Relaxed structures from a DFT study of the gas-phase ligand exchange SiF4 + Al(CH3)2Cl → SiClF3 + Al(CH3)2F

They can include metastable forms and fragments. Learned potentials proposed many of the starting structures.

The products' complex (1 Al, 2 C, 1 Cl, 4 F, 6 H and 1 Si atoms, singlet), relaxed in ωB97X-D3(BJ):
15
pbc="F F F"
F -1.248 0.518 -0.075
Si -2.098 0.247 -1.421
F 0.587 -0.598 -1.514
F -1.452 1.037 -2.604
F -3.49 0.908 -1.105
Al 0.788 -0.172 0.109
C 1.687 1.515 0.448
H 2.784 1.386 0.465
H 1.402 1.943 1.424
H 1.464 2.265 -0.329
C 0.516 -1.61 1.386
H -0.266 -2.313 1.053
H 1.439 -2.199 1.526
H 0.228 -1.229 2.38
Cl -2.341 -1.697 -1.742

An intermediate (1 Al, 2 C, 1 Cl, 4 F, 6 H and 1 Si atoms, singlet), relaxed in ωB97X-D3(BJ):
15
pbc="F F F"
F -0.597 0.985 -2.919
Si -1.397 -0.038 -2.017
F -2.884 0.341 -2.477
F 0.285 -0.409 -1.227
F -1.42 -1.579 -2.371
Al 0.403 -0.015 0.52
C 1.35 1.649 0.798
H 1.077 2.112 1.761
H 1.132 2.38 0.002
H 2.442 1.493 0.815
C 0.367 -1.617 1.604
H 0.025 -1.401 2.63
H 1.371 -2.067 1.689
H -0.304 -2.382 1.181
Cl -1.851 0.547 0.01
